Relaxed structures from a DFT study of randomly placed C atoms on N sites in TaN (Fm-3m); 2.9 per 100 lattice sites, or 6% of the N sites

They can include metastable forms, forms that only their symmetry keeps from distorting, and reference structures, such as a clean host or a free molecule. Many lattices were held, and may come from another functional. Learned potentials proposed many of the starting structures, and made any amorphous part.

A periodic cell (6 C, 98 N and 104 Ta atoms), relaxed in PBEsol with the lattice free:
208
Lattice="10.8557 6.6712 -0.0314 -6.5161 8.9294 -6.5269 -4.3747 6.6727 10.8757" pbc="T T T"
Ta 4.267 13.393 -4.462
Ta -4.348 8.781 -4.373
Ta 0.039 8.799 -4.409
N -2.155 9.036 -4.397
Ta -2.168 11.275 -4.396
Ta -0.024 13.24 -4.446
N 4.313 15.637 -4.384
Ta 2.133 15.789 -4.384
N -4.392 6.514 -4.327
N -4.366 10.987 -4.314
N 0.016 11.004 -4.302
Ta 2.196 11.319 -4.331
N 2.101 13.592 -4.345
Ta -2.146 4.397 -2.264
Ta 2.11 8.775 -2.257
N -2.126 10.973 -2.288
N -6.446 11.264 -2.281
N -0.022 13.504 -2.268
N 4.306 13.541 -2.269
N 0.037 4.608 -2.173
C -2.152 6.58 -2.195
Ta -2.222 8.778 -2.206
C -4.368 8.911 -2.204
Ta 6.43 8.858 -2.234
N -0.035 9.067 -2.239
N 4.254 9.116 -2.194
N 2.134 10.987 -2.167
N 6.485 11.085 -2.191
Ta -2.188 13.209 -2.169
Ta 2.15 13.243 -2.227
N -4.352 13.402 -2.223
N 2.14 15.488 -2.2
Ta 2.219 17.795 -2.19
N 2.222 6.541 -2.138
Ta -4.33 6.703 -2.15
Ta 0.014 6.806 -2.119
Ta -4.277 11.12 -2.122
Ta -0.012 11.274 -2.126
Ta 4.283 11.298 -2.136
Ta -0.028 15.709 -2.147
Ta 4.346 15.739 -2.143
Ta -2.185 11.227 -0.152
N 0.066 1.995 -0.08
N 2.147 4.592 -0.084
N 6.518 4.637 -0.085
Ta -2.24 6.685 -0.056
N 8.684 6.686 -0.06
Ta 0.016 8.766 -0.085
Ta 4.396 8.797 -0.067
N 2.202 9.032 -0.054
N 6.577 9.09 -0.065
Ta -6.558 11.034 -0.094
Ta 4.311 13.232 -0.098
Ta -0.034 13.289 -0.085
N 2.151 13.507 -0.068
Ta -0.049 17.698 -0.063
Ta -0.02 4.277 -0.006
Ta 4.319 4.344 0.01
N -2.176 4.454 -0.048
N -0.05 6.492 0.027
N 4.308 6.553 0.04
Ta 2.124 6.796 0.017
Ta 6.493 6.835 0.033
N -4.407 6.878 0.011
Ta 8.778 8.918 0.031
N -2.184 8.951 0.012
Ta -4.397 9.07 -0.033
N 0.001 10.989 0.048
N 4.359 10.99 0.027
Ta 2.19 11.258 -0.005
Ta 6.523 11.285 0.015
N -6.571 13.25 0.036
Ta -4.413 13.505 0.009
N -2.227 13.455 0.017
N 4.311 15.447 0.021
C 0.003 15.484 0.012
N -4.348 15.72 -0.002
Ta -2.131 15.694 0.015
Ta 2.131 15.726 -0.003
N 2.117 17.967 -0.018
Ta 2.179 2.363 0.057
N -4.382 11.302 0.062
N -2.245 11.075 2.003
Ta -0.051 2.282 2.065
Ta 2.206 4.291 2.082
Ta -4.354 6.55 2.138
Ta 2.129 8.743 2.131
Ta 6.434 8.78 2.095
N -0.009 9.013 2.092
N 4.279 9.063 2.104
N 2.104 10.959 2.124
N -6.553 11.315 2.094
Ta 2.166 13.223 2.137
N 0.011 13.471 2.106
N 4.336 13.512 2.094
N -6.571 15.798 2.139
Ta -2.145 17.66 2.14
Ta 2.159 17.687 2.134
N 0.008 17.96 2.117
N 0.001 4.53 2.18
Ta -2.242 4.571 2.197
N 4.351 4.604 2.187
N 2.219 6.486 2.169
N 6.502 6.52 2.188
N -2.151 6.774 2.157
Ta 0.059 6.767 2.199
Ta 4.368 6.816 2.22
N -4.335 8.776 2.184
N 8.602 9.068 2.188
Ta -4.408 11.02 2.22
N 6.443 10.98 2.181
Ta -0.073 11.22 2.244
Ta 4.282 11.263 2.206
N -8.714 13.241 2.214
N -4.339 13.243 2.198
Ta -2.144 13.229 2.207
Ta -6.514 13.517 2.208
N -2.195 15.422 2.154
N 2.172 15.442 2.166
Ta -4.403 15.492 2.177
Ta -0.009 15.7 2.176
Ta 4.35 15.724 2.195
Ta -0.061 20.173 2.166
Ta -2.161 8.946 2.251
N -4.321 17.724 2.257
Ta -2.197 11.111 4.215
Ta -2.174 6.62 4.337
C -0.02 6.688 4.346
Ta 2.137 6.728 4.325
N -4.358 6.844 4.303
Ta 4.343 8.748 4.27
Ta -0.019 8.845 4.283
N 6.524 9.02 4.286
Ta -6.512 10.998 4.266
Ta 2.164 11.213 4.251
Ta 0.018 13.232 4.274
Ta 4.309 13.217 4.278
C 2.161 13.415 4.311
Ta -6.59 15.465 4.279
Ta -2.303 15.55 4.312
Ta 2.1 15.626 4.348
N -8.731 15.754 4.311
N -4.458 15.8 4.325
Ta 0.029 17.625 4.295
N -6.553 17.675 4.33
N -2.183 17.801 4.346
N 2.186 17.944 4.306
N 0.028 19.808 4.274
Ta -0.018 22.084 4.282
C -2.195 4.411 4.364
Ta -0.045 4.525 4.391
N 4.326 6.491 4.38
N -2.199 8.893 4.436
N 2.163 8.95 4.368
Ta -4.37 9.063 4.364
N -0.007 11.042 4.445
N 4.316 10.962 4.384
Ta 6.51 11.244 4.356
N -4.36 11.325 4.373
N -6.513 13.212 4.352
N -2.184 13.333 4.402
Ta -8.676 13.49 4.389
Ta -4.352 13.536 4.389
N -0.104 15.395 4.361
N 4.308 15.438 4.366
Ta -4.388 17.998 4.417
Ta -2.163 20.054 4.381
N 2.131 11.104 6.409
N -6.549 11.272 6.423
N -2.218 11.308 6.419
Ta -2.202 4.593 6.535
Ta -4.357 6.531 6.467
Ta -0.014 6.576 6.49
N -2.192 6.847 6.513
N -4.344 8.739 6.524
N -0.051 8.808 6.504
N 4.296 9.002 6.466
Ta -4.389 11.012 6.529
N 6.489 10.977 6.529
N -0.032 13.308 6.517
Ta 2.174 13.263 6.481
Ta -6.58 13.469 6.546
N 4.345 13.492 6.453
N 2.234 15.425 6.494
Ta 0.045 15.573 6.526
Ta 4.374 15.716 6.547
N -2.15 15.781 6.472
Ta 2.15 17.647 6.481
N -0.017 17.821 6.514
Ta 2.117 8.979 6.617
Ta -2.207 9.076 6.614
Ta -0.057 11.046 6.614
Ta 4.328 11.237 6.575
N -4.39 13.224 6.562
Ta -2.221 13.519 6.589
Ta -2.183 11.016 8.607
Ta 2.109 11.05 8.608
Ta 4.351 13.203 8.616
Ta -2.215 6.554 8.678
N -4.361 6.827 8.656
Ta -4.384 9.037 8.683
Ta 0.028 9.057 8.708
N 4.295 10.936 8.738
N 2.179 13.279 8.721
Ta 0.018 13.529 8.737
N 4.276 15.423 8.715
N -2.176 8.78 8.762
N -0.041 11.34 8.758

A periodic cell (6 C, 98 N and 104 Ta atoms), relaxed in PBEsol with the lattice free:
208
Lattice="-10.9013 -0.0074 -6.653 -4.3186 8.7765 8.8116 4.327 8.7751 -8.806" pbc="T T T"
N -6.617 8.778 -13.405
Ta -4.423 8.754 -13.095
Ta -6.488 8.699 -11.17
Ta -4.383 6.656 -11.117
N 0.009 8.984 -11.059
Ta -4.359 11.031 -11.117
N -8.692 4.404 -10.95
Ta -2.142 8.661 -11.043
N -8.664 13.162 -10.959
N -6.542 6.52 -10.893
N -8.684 8.788 -10.943
N -4.319 8.834 -10.866
N -6.527 10.896 -10.931
N -8.804 6.549 -8.991
N -6.624 8.771 -8.959
C -6.602 4.381 -8.902
N -4.399 6.537 -8.884
Ta -0.043 8.689 -8.933
N -8.787 10.93 -8.934
N -4.392 10.922 -8.876
N -6.604 13.168 -8.926
Ta -2.177 6.636 -8.795
N -2.258 8.836 -8.803
N 2.16 8.81 -8.756
Ta -2.178 11.041 -8.756
Ta -8.756 4.351 -8.736
Ta -6.639 6.544 -8.692
Ta -8.787 8.73 -8.723
Ta -4.474 8.722 -8.675
Ta -6.609 10.967 -8.721
Ta -8.788 13.177 -8.736
Ta -8.652 2.225 -6.761
Ta -8.658 6.609 -6.758
N 2.112 6.553 -6.802
N -0.067 8.865 -6.764
Ta -6.521 4.352 -6.695
N -2.171 6.367 -6.67
Ta -4.318 6.715 -6.676
Ta -6.505 8.752 -6.713
N -2.187 10.748 -6.652
Ta -8.671 10.983 -6.72
C 2.128 10.95 -6.711
Ta -8.669 15.391 -6.726
Ta -2.231 4.208 -6.576
Ta -0.026 6.663 -6.562
Ta -2.217 8.583 -6.62
C -6.506 10.922 -6.562
Ta -4.343 11.105 -6.636
Ta -0.019 11.061 -6.58
Ta -2.201 12.979 -6.613
Ta -6.508 13.096 -6.634
N -10.823 2.143 -6.54
N -6.471 2.174 -6.488
N -8.686 4.408 -6.487
N -4.373 4.541 -6.511
N -10.837 6.543 -6.524
N -6.487 6.541 -6.457
N -8.683 8.785 -6.484
Ta 2.104 8.772 -6.524
N -4.347 8.918 -6.488
N -10.86 10.93 -6.514
N -8.696 13.183 -6.506
N -4.341 13.326 -6.518
N -10.843 15.31 -6.528
N -6.487 15.311 -6.509
N -8.755 2.17 -4.551
Ta 0.033 4.343 -4.569
N -10.936 4.412 -4.58
N -8.783 6.524 -4.551
Ta 0.036 8.709 -4.568
N -10.947 8.816 -4.592
Ta 0.046 13.116 -4.573
N -10.947 13.191 -4.589
N -6.578 4.402 -4.453
Ta -2.163 6.633 -4.536
Ta 2.212 6.609 -4.549
N -6.588 8.772 -4.472
N -8.787 10.905 -4.503
Ta -2.131 11.037 -4.545
Ta 2.216 10.994 -4.509
N -8.793 15.322 -4.504
N -4.365 2.156 -4.44
Ta -4.387 4.331 -4.354
N -2.177 4.444 -4.363
N -4.389 6.522 -4.445
N -2.181 8.833 -4.397
N -4.359 10.916 -4.405
Ta -6.602 11.009 -4.429
Ta -4.42 13.103 -4.39
C -6.584 13.17 -4.417
N -2.164 13.227 -4.4
N -4.359 15.329 -4.432
Ta -10.964 2.209 -4.342
Ta -6.592 2.168 -4.278
Ta -8.779 4.345 -4.272
N 0.018 6.534 -4.326
Ta -10.965 6.623 -4.313
Ta -6.614 6.598 -4.274
Ta -8.792 8.694 -4.278
Ta -4.396 8.698 -4.333
N 0.038 10.921 -4.332
Ta -10.976 11.023 -4.311
Ta -8.758 13.107 -4.272
Ta -10.981 15.372 -4.312
Ta -6.61 15.36 -4.321
N -2.242 2.091 -2.351
N -0.034 4.446 -2.37
N -2.236 6.469 -2.37
Ta -10.796 8.701 -2.355
N -0.027 8.838 -2.377
N -2.225 10.86 -2.378
N -0.033 13.221 -2.386
N -2.222 15.251 -2.378
Ta -10.796 4.313 -2.348
Ta -12.986 6.599 -2.32
Ta -8.659 6.627 -2.311
Ta -8.694 11.033 -2.285
Ta -10.797 13.088 -2.283
N -4.317 13.371 -2.276
Ta -4.383 2.378 -2.219
Ta -6.471 4.254 -2.236
N -4.325 4.605 -2.233
Ta -4.372 6.765 -2.229
Ta -6.465 8.643 -2.234
Ta -2.17 8.668 -2.175
N -4.313 8.993 -2.225
N -6.52 10.823 -2.237
Ta -4.367 11.152 -2.187
Ta -6.465 13.039 -2.197
Ta -2.178 13.06 -2.17
Ta -4.362 15.54 -2.212
N -6.537 2.05 -2.092
Ta -0.09 2.259 -2.101
Ta -2.181 4.282 -2.149
N -6.51 6.428 -2.096
N -10.816 6.51 -2.086
Ta -0.084 6.645 -2.107
N -12.989 8.799 -2.148
N -8.632 8.816 -2.058
N -10.855 10.882 -2.089
Ta -0.069 11.038 -2.107
N -8.622 13.229 -2.063
N -6.529 15.231 -2.14
Ta -0.035 15.423 -2.115
N -8.635 4.434 -2.046
Ta -2.089 6.631 -0.177
N -10.937 8.787 -0.156
N -13.128 10.956 -0.185
Ta -2.097 11.005 -0.19
Ta -2.098 15.402 -0.188
Ta -2.095 2.255 -0.097
Ta -4.354 4.305 -0.112
Ta 0.054 4.34 -0.132
N -8.7 6.532 -0.08
C -13.099 6.567 -0.122
Ta -4.373 8.718 -0.108
Ta 0.061 8.743 -0.138
N -8.727 10.915 -0.06
Ta -6.502 11.039 -0.071
Ta -4.356 13.099 -0.139
Ta 0.047 13.117 -0.145
N -4.311 2.111 -0.007
N -6.561 4.458 -0.018
N -4.295 6.52 -0.009
Ta -6.499 6.667 0.038
N -6.582 8.852 -0.026
N -4.298 10.915 0.036
N -6.544 13.23 0.04
N -4.294 15.281 0.019
Ta -8.777 4.333 0.134
N -2.151 4.452 0.066
Ta -10.947 6.623 0.092
Ta -13.105 8.731 0.062
Ta -8.795 8.717 0.143
N -2.157 8.812 0.054
Ta -10.958 10.998 0.103
Ta -8.778 13.109 0.114
N -2.157 13.194 0.059
N -4.38 4.502 2.045
N -2.205 6.573 2.034
N -4.37 8.899 2.037
N -2.2 10.948 2.016
N -4.396 13.254 2.032
Ta -8.643 6.734 2.145
Ta -10.818 8.72 2.144
N -6.466 10.774 2.085
N -6.505 6.37 2.155
Ta -4.355 6.699 2.221
Ta -6.511 8.61 2.191
Ta -8.604 11.113 2.153
Ta -2.218 4.343 2.28
Ta -2.217 8.743 2.287
N -13.011 8.8 2.294
N -8.65 8.939 2.301
Ta -4.339 11.075 2.269
Ta -2.222 13.133 2.289
Ta -4.271 8.741 4.229
Ta -6.456 6.655 4.275
Ta -6.468 11.028 4.265
Ta -2.105 11.002 4.268
Ta -8.75 8.743 4.439
C -10.9 8.776 4.359
N -6.484 8.838 4.405
N -4.285 6.547 4.451
N -4.291 10.936 4.495
N -4.348 8.836 6.422
Ta -6.496 8.681 6.644
Ta -4.275 8.73 8.665

A periodic cell (6 C, 98 N and 104 Ta atoms), relaxed in PBEsol with the lattice free:
208
Lattice="0.0015 -8.69 8.7051 -4.4644 8.6785 8.693 -13.3775 -2.164 -2.1698" pbc="T T T"
N -8.78 -2.23 -0.026
N -13.228 -2.104 -0.026
Ta -11.011 -2.097 0.022
Ta -9.057 -0.057 -0.015
N -6.837 -0.062 -0.013
Ta -13.532 -2.184 2.114
N -8.761 0.015 2.126
Ta -6.545 0.035 2.115
N -13.259 -4.36 2.17
Ta -11.019 -4.373 2.182
N -8.751 -4.299 2.197
Ta -6.532 -4.314 2.212
N -11.313 -2.197 2.164
Ta -4.569 -2.243 2.232
N -2.363 -2.213 2.199
Ta -9.055 -2.136 2.16
N -6.816 -2.145 2.16
Ta -0.122 -2.114 2.161
N -13.276 0.002 2.23
Ta -11.037 -0.018 2.202
N -4.328 -0.049 2.16
Ta -2.11 -0.042 2.2
Ta -4.589 2.133 2.18
Ta -9.056 2.176 2.21
N -6.83 2.176 2.193
N -8.797 -6.58 4.332
Ta -9.048 -4.41 4.326
Ta -4.56 -4.307 4.302
N -2.33 -4.291 4.35
Ta -6.591 -2.207 4.339
N -13.258 -2.14 4.288
Ta -11.036 -2.099 4.298
Ta -2.185 -2.091 4.344
Ta -9.058 -0.013 4.268
N -6.814 -0.031 4.277
N -13.257 2.164 4.288
Ta -11.035 2.184 4.257
C -4.395 2.178 4.316
Ta -2.209 2.242 4.263
C -13.287 -6.473 4.359
Ta -11.078 -6.444 4.379
N -6.812 -4.396 4.362
Ta -0.115 -4.379 4.41
Ta -13.507 -4.33 4.36
N -11.282 -4.263 4.368
N -8.834 -2.209 4.357
C -4.379 -2.154 4.352
Ta -13.521 0.013 4.42
N -11.301 0.042 4.392
Ta -4.556 0.017 4.358
N -2.351 0.076 4.404
Ta -15.497 2.191 4.429
N -8.839 2.171 4.41
Ta -6.603 2.158 4.385
Ta -13.509 4.311 4.45
N -11.299 4.321 4.414
Ta -4.597 4.318 4.425
N -2.383 4.386 4.418
N -8.78 -0.001 6.432
Ta -6.568 0.015 6.448
N -8.783 4.278 6.445
Ta -11.02 -8.737 6.545
N -11.282 -6.554 6.53
N -2.357 -6.559 6.544
Ta -13.497 -6.542 6.48
Ta -9.044 -6.45 6.526
N -6.816 -6.469 6.494
Ta -0.112 -6.455 6.524
N -4.38 -4.405 6.512
Ta -2.133 -4.38 6.543
N -8.783 -4.293 6.452
Ta -13.525 -2.152 6.458
N -11.311 -2.19 6.453
Ta -4.593 -2.204 6.472
N -2.372 -2.203 6.495
N -6.843 -2.132 6.511
Ta -15.484 -0.001 6.458
Ta -13.499 2.199 6.472
N -11.273 2.165 6.453
Ta -4.567 2.193 6.456
N -2.355 2.169 6.459
Ta -15.484 4.285 6.494
Ta -6.565 4.294 6.462
N -13.25 -8.731 6.552
N -8.767 -8.627 6.557
Ta -6.547 -8.644 6.567
Ta -4.59 -6.608 6.576
Ta -11.031 -4.363 6.551
N -13.264 -4.344 6.573
Ta -6.58 -4.281 6.556
Ta -9.067 -2.139 6.557
N -13.249 0.023 6.603
Ta -11.03 -0.012 6.577
N -4.352 -0.004 6.579
Ta -2.13 -0.011 6.593
N -15.749 2.14 6.6
Ta -9.044 2.139 6.617
N -6.815 2.153 6.574
Ta -11.014 4.345 6.585
N -13.237 4.381 6.602
N -4.342 4.38 6.606
Ta -9.03 6.425 6.607
N -15.746 6.458 6.57
N -6.814 6.46 6.585
Ta -8.985 -4.366 8.614
N -13.245 -2.188 8.632
Ta -11.023 -2.172 8.605
Ta -2.103 -2.094 8.619
Ta -9.032 0.025 8.613
N -6.823 0.021 8.631
N -13.234 2.111 8.649
Ta -11.016 2.12 8.641
N -4.325 2.122 8.65
Ta -9.026 4.382 8.633
N -11.299 -8.622 8.73
Ta -4.572 -8.635 8.672
N -2.355 -8.628 8.731
N -8.794 -6.567 8.718
N -13.242 -6.476 8.665
Ta -11.01 -6.452 8.65
Ta -6.569 -6.537 8.688
N -4.313 -6.467 8.711
Ta -2.096 -6.439 8.682
C -6.773 -4.364 8.679
Ta -4.564 -4.31 8.712
N -2.327 -4.267 8.743
N -8.819 -2.161 8.743
Ta -6.579 -2.183 8.722
N -4.329 -2.166 8.658
N -15.727 0.021 8.655
N -11.283 4.284 8.742
N -15.732 4.391 8.685
N -6.806 4.376 8.654
Ta -11.012 6.446 8.671
N -4.324 6.435 8.668
N -8.774 6.566 8.746
Ta -4.589 8.604 8.702
Ta -13.521 -8.627 8.752
Ta -13.504 -4.327 8.779
N -11.271 -4.315 8.754
Ta -15.494 -2.161 8.79
Ta -13.497 -0.047 8.791
N -11.277 -0.03 8.768
Ta -4.592 -0.021 8.782
N -2.384 0.033 8.785
Ta -15.471 2.205 8.767
N -8.787 2.208 8.784
Ta -6.566 2.191 8.759
Ta -13.499 4.267 8.761
Ta -4.581 4.264 8.79
Ta -6.558 6.557 8.754
N -2.374 -6.553 10.816
Ta -13.523 -6.504 10.816
N -11.303 -6.538 10.809
N -8.814 -4.371 10.798
Ta -15.483 -4.346 10.805
Ta -6.602 -4.314 10.804
N -11.245 -2.175 10.796
N -2.332 -2.187 10.799
Ta -13.485 -2.139 10.813
Ta -4.563 -2.138 10.814
Ta -15.481 -0.045 10.845
N -8.805 -0.042 10.784
Ta -13.499 2.21 10.835
N -11.279 2.187 10.822
Ta -4.578 2.227 10.818
N -8.772 4.27 10.813
Ta -6.558 4.293 10.844
Ta -11.036 -4.36 10.946
Ta -2.128 -4.369 10.935
N -4.378 -4.337 10.912
C -6.762 -2.184 10.895
Ta -6.591 -0.044 10.87
N -15.741 2.133 10.911
N -6.827 2.149 10.918
N -4.31 4.402 10.928
N -13.258 -4.318 10.963
N -15.713 -2.197 10.961
Ta -8.962 -2.206 10.96
N -13.242 0.039 10.954
Ta -11.017 0.013 10.961
N -4.352 0.049 10.972
Ta -9.044 2.102 10.958
N -6.834 -4.38 13.007
N -15.731 -4.321 13.003
Ta -9.047 -4.328 12.974
N -13.229 -2.229 12.992
Ta -11.011 -2.23 12.982
N -4.341 -2.195 12.998
N -15.718 0.032 13.043
Ta -8.97 0.02 12.99
C -6.756 0.001 13.037
Ta -11.018 2.1 13.004
N -4.339 2.124 13.016
N -8.804 -2.161 13.145
Ta -6.587 -2.166 13.072
Ta -15.459 -2.144 13.127
Ta -13.495 -0.081 13.12
N -11.273 -0.068 13.112
Ta -4.564 -0.057 13.148
N -8.786 2.197 13.114
Ta -6.569 2.164 13.086
N -11.26 -2.158 15.18
Ta -13.483 -2.134 15.186
Ta -4.573 -2.124 15.2
N -8.792 -0.097 15.186
Ta -6.565 -0.068 15.208
N -4.308 0.046 15.28
